Relaxed surfaces of FeGa3 (P42/mnm)

Miller indices refer to the conventional cell with roughly a = 6.3 Å, c = 6.6 Å. A slab's termination, or an adsorbate's site, needn't be the most stable one. Unless it was free, the lattice is the bulk crystal's, which may come from another functional.

A (111) slab (24 Fe and 72 Ga atoms), relaxed in r2SCAN+rVV10:
96
Lattice="8.7209 0 0 0 15.5958 0 0 0 24.985" pbc="T T F"
Ga 2.203 1.416 7.206
Ga 6.518 1.416 7.206
Ga 4.36 2.608 7.304
Ga 0 9.614 7.491
Ga 1.403 6.825 8.121
Ga 7.318 6.825 8.121
Ga 2.916 14.375 8.082
Ga 5.805 14.375 8.082
Fe 4.36 12.536 8.2
Fe 0 4.877 8.259
Ga 0 2.389 8.428
Ga 4.36 10.133 8.357
Ga 2.14 11.789 8.506
Ga 6.581 11.789 8.506
Ga 2.176 4.134 8.583
Ga 6.545 4.134 8.583
Ga 0 13.693 8.84
Fe 1.228 0.201 8.935
Fe 7.493 0.201 8.935
Ga 4.36 5.901 8.862
Fe 3.258 8.025 9.051
Fe 5.463 8.025 9.051
Fe 0 11.318 9.323
Fe 4.36 3.634 9.429
Ga 2.959 1.622 9.844
Ga 5.762 1.622 9.844
Ga 1.456 9.381 9.8
Ga 7.265 9.381 9.8
Ga 0 5.141 10.536
Ga 4.36 12.852 10.484
Ga 2.066 14.547 10.702
Ga 6.655 14.547 10.702
Ga 2.305 6.792 10.768
Ga 6.416 6.792 10.768
Ga 0 0.85 10.92
Ga 4.36 8.647 11.032
Ga 1.365 11.942 11.339
Ga 7.356 11.942 11.339
Ga 2.992 4.177 11.423
Ga 5.729 4.177 11.423
Fe 0 9.913 11.697
Fe 4.36 2.128 11.761
Ga 0 7.6 12.162
Ga 4.36 15.375 12.156
Ga 2.18 1.702 12.493
Ga 6.541 1.702 12.493
Fe 1.405 5.617 12.524
Fe 7.316 5.617 12.524
Ga 2.18 9.5 12.493
Ga 6.541 9.5 12.493
Fe 2.956 13.383 12.461
Fe 5.765 13.383 12.461
Ga 0 3.625 12.829
Ga 4.36 11.4 12.823
Fe 0 1.277 13.224
Fe 4.36 9.087 13.289
Ga 2.996 7.058 13.646
Ga 5.725 7.058 13.646
Ga 1.368 14.823 13.562
Ga 7.353 14.823 13.562
Ga 0 10.353 13.953
Ga 4.36 2.554 14.065
Ga 2.056 12.208 14.217
Ga 6.665 12.208 14.217
Ga 2.294 4.453 14.283
Ga 6.427 4.453 14.283
Ga 4.36 13.859 14.45
Ga 0 6.148 14.501
Ga 1.401 1.783 15.141
Ga 7.32 1.783 15.141
Ga 2.904 9.619 15.186
Ga 5.817 9.619 15.186
Fe 0 15.366 15.556
Fe 4.36 7.682 15.662
Fe 1.103 10.975 15.934
Fe 7.618 10.975 15.934
Fe 3.133 3.204 16.05
Fe 5.588 3.204 16.05
Ga 4.36 5.307 16.145
Ga 0 13.099 16.123
Ga 2.184 14.866 16.402
Ga 6.537 14.866 16.402
Ga 2.221 7.211 16.479
Ga 6.5 7.211 16.479
Ga 4.36 1.016 16.557
Ga 0 8.867 16.628
Fe 4.36 14.123 16.726
Fe 0 6.464 16.785
Ga 1.444 4.625 16.903
Ga 7.276 4.625 16.903
Ga 2.958 12.175 16.864
Ga 5.763 12.175 16.864
Ga 4.36 9.387 17.494
Ga 0 0.796 17.681
Ga 2.157 1.988 17.779
Ga 6.564 1.988 17.779

A (111) slab (12 Fe and 36 Ga atoms), relaxed in r2SCAN+rVV10 with the first 16 atoms held:
48
Lattice="8.7209 0 0 4.3605 7.7979 0 0 0 24.3003" pbc="T T F"
Ga 3.006 4.19 10.685
Ga 5.715 4.19 10.685
Fe 4.36 2.158 10.961
Ga 8.721 7.627 11.37
Ga 2.18 1.702 11.637
Ga 6.541 1.702 11.637
Fe 7.355 5.601 11.637
Fe 10.086 5.601 11.637
Ga 8.721 3.575 11.904
Fe 8.721 1.247 12.312
Ga 5.715 7.012 12.588
Ga 11.727 7.012 12.588
Ga 4.36 2.651 13.273
Ga 6.541 4.382 13.444
Ga 10.901 4.382 13.444
Ga 8.721 6.113 13.615
Ga 7.263 6.691 7.28
Ga 10.179 6.691 7.28
Fe 8.721 4.776 7.359
Ga 8.721 2.34 7.498
Ga 6.481 4.022 7.772
Ga 10.961 4.022 7.772
Ga 4.36 5.824 7.996
Fe 1.113 0.182 8.14
Fe 7.608 0.182 8.14
Ga 2.963 1.61 8.804
Ga 5.758 1.61 8.804
Fe 4.36 3.619 8.763
Ga 8.721 5.111 9.639
Ga 6.457 6.798 9.883
Ga 10.985 6.798 9.883
Ga 8.721 0.842 10.088
Ga 1.39 1.738 14.283
Ga 7.331 1.738 14.283
Fe 4.36 7.54 14.633
Ga 4.36 5.202 15.132
Fe 3.013 3.17 15.247
Fe 5.708 3.17 15.247
Ga 4.36 1.032 15.498
Ga 6.5 7.131 15.524
Ga 10.942 7.131 15.524
Fe 8.721 6.468 15.883
Ga 7.327 4.621 16.063
Ga 10.115 4.621 16.063
Ga 8.721 0.761 16.797
Ga 2.122 1.987 17.111
Ga 6.599 1.987 17.111
Ga 4.36 3.118 17.342

A (212) slab (20 Fe and 60 Ga atoms), relaxed in r2SCAN+rVV10 with the first 28 atoms held:
80
Lattice="8.9343 0 0 -4.2564 13.1157 0 0 0 23.9624" pbc="T T F"
Ga 4.889 3.036 10.598
Ga -1.707 9.594 10.598
Ga 2.19 2.259 11.266
Fe 1.299 12.107 11.319
Ga 4.653 8.857 11.377
Ga 5.335 5.63 11.52
Ga 0.422 0.137 11.647
Fe -0.245 2.366 11.584
Ga 2.76 6.695 11.647
Ga -1.136 12.228 11.632
Ga 6.657 1.161 11.663
Fe -3.168 11.023 11.711
Ga 0.186 7.759 11.775
Ga 0.868 4.532 11.918
Fe 4.222 1.282 11.976
Ga 3.331 11.13 12.029
Ga 7.228 3.795 12.696
Ga 0.632 10.353 12.696
Fe 1.299 6.308 13.417
Ga -2.066 9.576 13.364
Ga 4.653 3.059 13.475
Ga 1.079 12.947 13.618
Ga 2.76 0.896 13.745
Ga -1.136 6.43 13.73
Ga 5.099 7.454 13.745
Fe 4.433 9.683 13.682
Fe 5.766 5.225 13.809
Ga 2.401 8.478 13.761
Ga -0.404 7.405 7.075
Ga -2.338 12.922 7.149
Ga 6.455 0.653 7.193
Ga 7.064 5.277 7.245
Ga 2.751 10.534 7.194
Ga 0.26 11.73 7.18
Fe 5.153 10.896 7.277
Fe 4.08 0.883 7.419
Ga 0.001 3.675 7.447
Ga -1.683 9.845 7.43
Ga 4.81 6.345 7.549
Ga 5.088 2.961 7.849
Fe 0.623 9.442 7.771
Fe 4.172 12.701 7.842
Ga 2.457 2.324 8.246
Ga 4.763 8.819 8.224
Ga 2.225 8.066 9.059
Ga -0.066 1.48 9.228
Fe 5.581 4.775 9.221
Ga 3.116 4.942 9.393
Ga 0.375 5.93 9.445
Fe -0.198 8.254 9.429
Fe 1.062 3.695 9.539
Ga -3.622 11.404 9.503
Ga -2.257 6.979 9.619
Ga 2.713 12.474 9.561
Ga 4.398 0.458 9.661
Fe 4.212 7.113 9.824
Ga 0.825 10.47 9.833
Ga 7.568 3.805 9.977
Ga 0.14 1.932 13.755
Ga -3.418 11.89 13.982
Ga 3.339 5.311 14.057
Fe -0.041 8.602 14.153
Ga 0.591 4.564 14.927
Ga 3.009 11.058 15.035
Fe 1.238 0.659 15.502
Ga 6.911 3.608 15.541
Ga 0.372 10.455 15.463
Fe 4.456 3.964 15.764
Ga 1.093 7.08 15.757
Fe 0.14 2.504 15.924
Ga 5.363 9.494 15.876
Fe 1.345 12.53 15.869
Ga -1.549 7.935 15.968
Ga 7.635 0.589 16.09
Ga 2.499 2.759 16.145
Ga 5.125 1.737 16.225
Ga 5.81 5.928 16.155
Ga -0.942 12.816 16.163
Ga 2.943 5.528 16.692
Ga -3.548 11.858 16.725

A (112) slab (32 Fe and 96 Ga atoms), relaxed in r2SCAN+rVV10:
128
Lattice="8.7209 0 0 0 21.7116 0 0 0 24.5269" pbc="T T F"
Fe 1.073 20.181 7.27
Fe 7.648 20.181 7.27
Ga 0 0.627 7.412
Ga 4.36 17.186 7.738
Ga 4.36 6.604 7.795
Fe 0 2.924 7.912
Ga 2.255 2.125 8.021
Ga 6.466 2.125 8.021
Ga 0 11.416 8.002
Ga 2.288 12.902 7.982
Ga 6.433 12.902 7.982
Fe 0 13.681 7.957
Ga 2.068 18.265 8.146
Ga 6.653 18.265 8.146
Ga 1.393 4.715 8.387
Ga 7.328 4.715 8.387
Ga 2.064 7.692 8.439
Ga 6.657 7.692 8.439
Ga 1.386 15.475 8.435
Ga 7.335 15.475 8.435
Ga 2.94 21.21 8.406
Ga 5.781 21.21 8.406
Ga 3.017 10.204 8.458
Ga 5.704 10.204 8.458
Fe 4.36 1.444 8.814
Fe 4.36 12.202 8.811
Ga 4.36 3.85 8.985
Ga 0 9.174 8.99
Ga 4.36 14.604 9.057
Ga 0 19.959 9.284
Fe 2.978 5.822 9.64
Fe 5.743 5.822 9.64
Fe 2.989 16.61 9.645
Fe 5.732 16.61 9.645
Ga 4.36 18.64 10.116
Ga 0 2.461 10.185
Ga 4.36 7.797 10.286
Ga 0 13.33 10.259
Fe 4.36 10.126 10.542
Fe 4.36 20.974 10.465
Ga 2.972 1.306 10.78
Ga 5.749 1.306 10.78
Ga 2.968 12.149 10.812
Ga 5.753 12.149 10.812
Ga 2.234 4.003 10.953
Ga 6.487 4.003 10.953
Ga 2.156 9.498 10.978
Ga 6.565 9.498 10.978
Ga 2.247 14.837 11.006
Ga 6.474 14.837 11.006
Ga 1.376 17.662 11.002
Ga 7.345 17.662 11.002
Ga 2.192 20.321 10.976
Ga 6.529 20.321 10.976
Ga 1.356 6.793 11.053
Ga 7.365 6.793 11.053
Fe 0 8.792 11.44
Fe 0 19.658 11.517
Ga 4.36 5.537 11.663
Ga 4.36 16.418 11.701
Ga 0 0.287 11.861
Ga 0 11.13 11.857
Fe 1.372 2.281 12.24
Fe 7.349 2.281 12.24
Fe 1.372 13.119 12.287
Fe 7.349 13.119 12.287
Ga 0 4.27 12.67
Ga 0 15.112 12.666
Ga 4.36 20.693 12.826
Ga 4.36 9.862 12.863
Fe 0 17.453 13.01
Fe 0 6.607 13.087
Ga 2.247 0.563 13.521
Ga 6.474 0.563 13.521
Ga 2.156 5.901 13.549
Ga 6.565 5.901 13.549
Ga 1.356 8.607 13.474
Ga 7.365 8.607 13.474
Ga 1.376 19.449 13.525
Ga 7.345 19.449 13.525
Ga 2.234 11.396 13.574
Ga 6.487 11.396 13.574
Ga 2.192 16.791 13.551
Ga 6.529 16.791 13.551
Ga 2.968 3.251 13.715
Ga 5.753 3.251 13.715
Ga 2.972 14.094 13.746
Ga 5.749 14.094 13.746
Fe 4.36 5.273 13.985
Fe 4.36 16.137 14.062
Ga 4.36 7.602 14.241
Ga 0 2.069 14.268
Ga 0 12.939 14.341
Ga 4.36 18.471 14.411
Fe 2.978 9.578 14.887
Fe 5.743 9.578 14.887
Fe 2.989 20.501 14.882
Fe 5.732 20.501 14.882
Ga 0 17.152 15.243
Ga 4.36 0.795 15.47
Ga 0 6.225 15.537
Ga 4.36 11.55 15.542
Fe 4.36 3.198 15.716
Fe 4.36 13.956 15.713
Ga 3.017 5.196 16.069
Ga 5.704 5.196 16.069
Ga 2.064 7.707 16.088
Ga 6.657 7.707 16.088
Ga 1.393 10.684 16.14
Ga 7.328 10.684 16.14
Ga 2.94 15.901 16.121
Ga 5.781 15.901 16.121
Ga 1.386 21.636 16.092
Ga 7.335 21.636 16.092
Ga 2.068 18.847 16.381
Ga 6.653 18.847 16.381
Ga 2.288 2.497 16.545
Ga 6.433 2.497 16.545
Ga 0 3.984 16.525
Ga 2.255 13.275 16.506
Ga 6.466 13.275 16.506
Fe 0 1.718 16.57
Fe 0 12.475 16.614
Ga 4.36 8.796 16.732
Ga 4.36 19.925 16.789
Ga 0 14.772 17.115
Fe 1.073 16.93 17.257
Fe 7.648 16.93 17.257

A (101) slab (12 Fe and 36 Ga atoms), relaxed in r2SCAN+rVV10 with the first 16 atoms held:
48
Lattice="6.1666 0 0 0 8.9343 0 0 0 26.4759" pbc="T T F"
Fe 5.201 1.088 11.532
Fe 4.049 5.555 11.532
Ga 4.041 3.12 11.867
Ga 5.209 7.587 11.867
Ga 3.083 0.422 12.231
Ga 0 4.889 12.231
Ga 0.958 2.19 12.594
Ga 2.126 6.657 12.594
Fe 2.118 4.222 12.929
Fe 0.966 8.689 12.929
Ga 5.209 0.868 13.98
Ga 4.041 5.335 13.98
Ga 3.083 2.76 14.462
Ga 0 7.228 14.462
Ga 2.126 0.186 14.944
Ga 0.958 4.653 14.944
Ga 5.094 2.526 7.11
Ga 4.156 6.993 7.11
Fe 3.92 0.436 7.364
Fe 5.33 4.903 7.364
Ga 3.039 4.451 7.538
Ga 0.045 8.918 7.538
Ga 2.061 1.932 7.847
Ga 1.022 6.399 7.847
Fe 0.872 3.957 8.363
Fe 2.211 8.424 8.363
Ga 4.094 0.603 9.595
Ga 5.156 5.07 9.595
Ga 0.048 2.468 9.934
Ga 3.035 6.935 9.934
Ga 2.119 4.372 10.426
Ga 0.964 8.839 10.426
Fe 4.039 1.275 15.968
Fe 5.211 5.742 15.968
Ga 5.196 3.319 16.3
Ga 4.053 7.786 16.3
Ga 0.011 0.614 16.8
Ga 3.073 5.081 16.8
Ga 2.141 2.444 17.066
Ga 0.942 6.911 17.066
Fe 0.895 4.44 17.476
Fe 2.189 8.907 17.476
Ga 4.122 1.212 18.42
Ga 5.128 5.679 18.42
Ga 5.963 2.92 19.011
Ga 3.287 7.388 19.011
Ga 1.36 0.964 19.436
Ga 1.724 5.431 19.436

A (101) slab (24 Fe and 72 Ga atoms), relaxed in r2SCAN+rVV10:
96
Lattice="6.1666 0 0 0 17.8685 0 0 0 27.5265" pbc="T T F"
Ga 2.938 11.438 7.27
Ga 0.2 15.974 7.267
Ga 0.107 6.864 7.363
Ga 2.142 17.689 7.45
Ga 1.032 13.122 7.52
Ga 2.122 8.559 7.615
Fe 3.998 0.779 8.612
Ga 5.164 2.816 8.606
Fe 3.97 9.757 8.612
Fe 5.341 14.237 8.563
Ga 5.25 11.785 8.79
Ga 4.06 16.239 8.752
Fe 5.403 5.206 8.903
Ga 4.078 7.296 8.976
Ga 3.061 4.609 9.067
Ga 3.149 13.617 9.144
Ga 0.001 0.19 9.187
Ga 0.004 9.185 9.175
Ga 2.143 2.061 9.387
Ga 1.021 15.331 9.748
Ga 2.135 10.865 9.796
Fe 0.836 4.085 9.916
Ga 1.076 6.457 9.866
Fe 1.008 12.904 10.007
Fe 2.132 17.41 9.962
Fe 2.137 8.445 10.09
Ga 4.045 0.686 10.991
Ga 4.108 9.558 11.049
Ga 5.204 13.996 10.99
Ga 5.113 5.091 11.191
Ga 0.059 2.481 11.429
Ga 3.155 15.934 11.443
Ga 6.145 11.461 11.509
Ga 3.136 7.063 11.65
Ga 0.946 17.82 11.937
Ga 2.112 4.428 12.016
Ga 0.94 8.899 12.047
Ga 2.183 13.348 11.972
Fe 5.196 1.109 13.029
Fe 4.069 14.483 13.02
Fe 4.035 5.547 13.149
Fe 5.216 10.013 13.089
Ga 5.198 16.528 13.342
Ga 4.043 3.114 13.434
Ga 4.056 12.045 13.421
Ga 5.223 7.583 13.5
Ga 3.072 0.425 13.661
Ga 0.017 13.811 13.715
Ga 3.101 9.368 13.812
Ga 6.155 4.885 13.866
Ga 2.139 15.596 14.027
Ga 0.96 2.196 14.093
Ga 0.973 11.134 14.105
Ga 2.115 6.65 14.184
Fe 2.132 13.165 14.438
Fe 0.952 17.632 14.378
Fe 2.113 4.202 14.497
Fe 0.986 8.695 14.506
Ga 5.196 0.882 15.51
Ga 4.024 14.28 15.479
Ga 4.029 5.359 15.589
Ga 5.267 9.831 15.554
Ga 0.052 16.116 15.876
Ga 3.061 11.718 16.017
Ga 3.142 2.829 16.097
Ga 0.072 7.244 16.083
Ga 2.03 0.219 16.336
Ga 0.962 4.624 16.535
Ga 2.12 9.183 16.537
Ga 1.024 13.621 16.477
Fe 5.22 14.734 17.436
Fe 4.091 10.275 17.519
Fe 3.919 1.225 17.611
Fe 5.216 5.768 17.564
Ga 5.218 12.314 17.731
Ga 4.159 16.722 17.661
Ga 4.104 7.848 17.778
Ga 5.227 3.249 18.139
Ga 3.084 5.12 18.34
Ga 0.065 9.562 18.382
Ga 3.087 13.994 18.352
Ga 6.144 0.701 18.459
Fe 2.32 0.104 18.624
Ga 0.995 15.883 18.55
Ga 2.166 11.394 18.737
Ga 0.977 6.94 18.775
Ga 2.08 2.495 18.92
Fe 0.915 4.531 18.915
Fe 0.887 13.422 18.915
Fe 2.257 8.942 18.963
Ga 5.205 14.62 19.911
Ga 4.115 10.057 20.006
Ga 5.225 5.49 20.077
Ga 3.19 16.314 20.163
Ga 3.284 7.205 20.26
Ga 6.022 11.741 20.256

A (001) slab (8 Fe and 24 Ga atoms), relaxed in r2SCAN+rVV10:
32
Lattice="6.1666 0 0 0 6.1666 0 0 0 26.898" pbc="T T F"
Ga 5.122 1.044 7.131
Ga 1.044 5.122 7.131
Ga 3.083 0 8.384
Ga 0 3.083 8.384
Fe 0.85 0.85 8.683
Fe 5.317 5.317 8.683
Ga 5.13 1.036 10.155
Ga 2.132 2.132 10.223
Ga 4.034 4.034 10.223
Ga 1.036 5.13 10.155
Ga 3.083 0 11.816
Fe 4.033 2.134 11.842
Ga 0 3.083 11.816
Fe 2.134 4.033 11.842
Ga 2.111 2.111 13.356
Ga 4.056 4.056 13.356
Ga 5.194 0.972 13.542
Ga 0.972 5.194 13.542
Ga 3.083 0 15.081
Fe 0.95 0.95 15.056
Ga 0 3.083 15.081
Fe 5.217 5.217 15.056
Ga 5.216 0.951 16.675
Ga 2.047 2.047 16.743
Ga 4.12 4.12 16.743
Ga 0.951 5.216 16.675
Fe 3.933 2.233 18.215
Fe 2.233 3.933 18.215
Ga 3.083 0 18.514
Ga 0 3.083 18.514
Ga 2.039 2.039 19.767
Ga 4.128 4.128 19.767

A (111) slab (40 Fe and 120 Ga atoms), relaxed in r2SCAN+rVV10 with the first 56 atoms held:
160
Lattice="8.7209 0 0 0 15.5958 0 0 0 32.2151" pbc="T T F"
Ga 0 3.575 12.76
Ga 4.36 11.373 12.76
Fe 0 1.247 13.168
Fe 4.36 9.044 13.168
Ga 3.006 7.012 13.444
Ga 5.715 7.012 13.444
Ga 1.354 14.81 13.444
Ga 7.367 14.81 13.444
Ga 4.36 2.651 14.129
Ga 0 10.449 14.129
Ga 2.18 4.382 14.3
Ga 6.541 4.382 14.3
Ga 2.18 12.18 14.3
Ga 6.541 12.18 14.3
Ga 0 6.113 14.471
Ga 4.36 13.91 14.471
Ga 1.354 1.752 15.156
Ga 7.367 1.752 15.156
Ga 3.006 9.55 15.156
Ga 5.715 9.55 15.156
Fe 4.36 7.517 15.432
Fe 0 15.315 15.432
Ga 4.36 5.189 15.841
Ga 0 12.987 15.841
Fe 2.995 3.163 16.108
Fe 5.726 3.163 16.108
Ga 2.18 7.062 16.108
Ga 6.541 7.062 16.108
Fe 1.365 10.961 16.108
Fe 7.355 10.961 16.108
Ga 2.18 14.86 16.108
Ga 6.541 14.86 16.108
Ga 4.36 1.137 16.375
Ga 0 8.935 16.375
Fe 0 6.606 16.783
Fe 4.36 14.404 16.783
Ga 1.354 4.574 17.059
Ga 7.367 4.574 17.059
Ga 3.006 12.372 17.059
Ga 5.715 12.372 17.059
Ga 0 0.213 17.744
Ga 4.36 8.011 17.744
Ga 2.18 1.944 17.915
Ga 6.541 1.944 17.915
Ga 2.18 9.742 17.915
Ga 6.541 9.742 17.915
Ga 4.36 3.674 18.086
Ga 0 11.472 18.086
Ga 1.354 7.111 18.771
Ga 7.367 7.111 18.771
Ga 3.006 14.909 18.771
Ga 5.715 14.909 18.771
Fe 0 5.079 19.047
Fe 4.36 12.877 19.047
Ga 0 2.751 19.456
Ga 4.36 10.548 19.456
Ga 2.214 1.394 7.204
Ga 6.507 1.394 7.204
Ga 4.36 2.597 7.3
Ga 0 9.567 7.54
Ga 1.395 6.808 8.061
Ga 7.326 6.808 8.061
Ga 2.917 14.351 8.067
Ga 5.804 14.351 8.067
Fe 0 4.847 8.216
Fe 4.36 12.516 8.21
Ga 4.36 10.123 8.319
Ga 0 2.358 8.4
Ga 2.141 11.77 8.549
Ga 6.58 11.77 8.549
Ga 2.178 4.118 8.56
Ga 6.543 4.118 8.56
Fe 1.235 0.179 8.927
Fe 7.486 0.179 8.927
Ga 4.36 5.893 8.858
Ga 0 13.674 8.871
Fe 3.242 8.014 9
Fe 5.479 8.014 9
Fe 4.36 3.625 9.422
Fe 0 11.304 9.383
Ga 2.958 1.614 9.853
Ga 5.763 1.614 9.853
Ga 1.455 9.378 9.85
Ga 7.266 9.378 9.85
Ga 0 5.118 10.492
Ga 4.36 12.856 10.485
Ga 2.271 6.772 10.709
Ga 6.45 6.772 10.709
Ga 2.09 14.529 10.693
Ga 6.631 14.529 10.693
Ga 0 0.842 10.887
Ga 4.36 8.659 10.945
Ga 2.991 4.166 11.415
Ga 5.73 4.166 11.415
Ga 1.364 11.943 11.399
Ga 7.357 11.943 11.399
Fe 4.36 2.138 11.775
Fe 0 9.932 11.786
Ga 0 7.598 12.179
Ga 4.36 15.385 12.166
Ga 2.2 1.712 12.519
Ga 6.521 1.712 12.519
Fe 1.383 5.583 12.483
Fe 7.338 5.583 12.483
Ga 2.155 9.51 12.533
Ga 6.566 9.51 12.533
Fe 2.979 13.375 12.478
Fe 5.742 13.375 12.478
Fe 1.382 0.748 19.737
Fe 7.339 0.748 19.737
Ga 2.205 4.613 19.682
Ga 6.516 4.613 19.682
Fe 2.978 8.54 19.733
Fe 5.743 8.54 19.733
Ga 2.161 12.411 19.696
Ga 6.56 12.411 19.696
Ga 4.36 6.526 20.036
Ga 0 14.335 20.049
Fe 4.36 4.192 20.429
Fe 0 11.986 20.44
Ga 2.997 2.181 20.816
Ga 5.724 2.181 20.816
Ga 1.369 9.958 20.8
Ga 7.352 9.958 20.8
Ga 0 5.465 21.27
Ga 4.36 13.281 21.328
Ga 2.09 7.351 21.506
Ga 6.631 7.351 21.506
Ga 2.271 15.19 21.522
Ga 6.45 15.19 21.522
Ga 0 1.268 21.73
Ga 4.36 9.006 21.723
Ga 2.905 4.745 22.365
Ga 5.816 4.745 22.365
Ga 1.402 12.51 22.362
Ga 7.319 12.51 22.362
Fe 4.36 2.819 22.832
Fe 0 10.499 22.793
Fe 1.119 6.109 23.215
Fe 7.602 6.109 23.215
Ga 4.36 0.449 23.344
Fe 3.126 13.944 23.288
Fe 5.595 13.944 23.288
Ga 0 8.23 23.357
Ga 2.219 2.354 23.666
Ga 6.502 2.354 23.666
Ga 2.183 10.005 23.655
Ga 6.538 10.005 23.655
Ga 4.36 11.765 23.815
Ga 0 4.001 23.896
Fe 0 1.607 24.005
Fe 4.36 9.276 23.999
Ga 1.444 15.368 24.148
Ga 7.277 15.368 24.148
Ga 2.966 7.316 24.154
Ga 5.755 7.316 24.154
Ga 4.36 4.557 24.675
Ga 0 11.527 24.915
Ga 2.146 12.729 25.011
Ga 6.575 12.729 25.011
